Trigonal LaHfNi2Ge2 from first principles

LaHfNi2Ge2 was derived from LaTiNi2Ge2 (P-3m1; itself a constructed crystal) by replacing Ti by Hf.

How was it computed?
We optimised the atoms and lattice with plane-wave r2SCAN in our DFT code, keeping the symmetry. For comparison we relaxed it with the hybrid HSE06 (our DFT code).

Computing times, on virtual CPUs of a shared AMD EPYC server
Method | k-points | One run
r2SCAN (our DFT code) | 10×10×5 | 39 s on 1 CPU
LAK (VASP) | 10×10×5 | not given
HSE06 (our DFT code) | 8×8×4 | 60 s on 4 CPUs
HSEsol+SOC (our DFT code) | 8×8×4 | 1.9 min on 16 CPUs
One run is the wall time to compute the 6-atom cell from scratch, at fixed geometry with those k-points, plus any analysis of its bands, orbitals and charges, which differs between methods.

The properties listed below are for a state with no moment on Ni. The plasma energy is the unscreened one, from the bands' slopes on the Fermi surface, which was sampled on a fine grid of its own, and not on the k-mesh. It is not the plasmon's energy, which is shifted by transitions between bands. Among metals that have been measured, Drude fits to optical data mostly come within 10% of such values for simple and noble metals. They are up to about 40% lower for transition metals and their compounds, and lower still for strongly correlated ones. The mean over directions is a root mean square. Spin-orbit coupling can matter with Hf: in tests on metals with 5d elements, it lowered the plasma energy by 5% typically and 17% at most. The resistivity is only the part that phonons cause in a perfect, ordered crystal, by the Boltzmann equation with harmonic phonons and no thermal expansion. In tests, half of 74 compounds measured 1.1 to 2 times r2SCAN's value, or 1.2 to 2.1 times PBEsol's, in part from their defects. A quarter measured more, carbides often several times as much, and a few about a third less than was computed. Spin-orbit coupling is left out, and can matter with Hf: in tests with Ta, W, Re, Ir and Pt, leaving it out put the resistivity 4 to 36% low. The mean over directions is the inverse of the mean conductivity, and is near a polycrystal's value. HSE06 tends to make a metal's bands too wide and its moments too large, so a GGA is often nearer to measurement.

Where are the atoms?
The crystal is trigonal (P-3m1). Its primitive cell in POSCAR format:
LaHfNi2Ge2
1.0
4.1728 0 0
-2.0864 3.6137 0
0 0 7.2363
Hf Ni Ge La
1 2 2 1
Direct
0 0 0.5
0.3333 0.6667 0.3326
0.6667 0.3333 0.6674
0.3333 0.6667 0.712
0.6667 0.3333 0.288
0 0 0

What does the calculation predict?
Property | r2SCAN | HSE06
Formation energy (eV/atom) | −0.801 | −0.841
Volume per atom (Å³) | 18.19 | 18.17
Resistivity from phonons at 300 K (mean over directions), in μΩ cm | 47.9 | n/a
Drude plasma energy (mean over directions), in eV | 3.46 | n/a

It has no band gap in r2SCAN. It has none in HSE06 or HSEsol+SOC either.

What is known of its stability?
At 0 K, r2SCAN finds no imaginary vibration in a supercell of 192 atoms.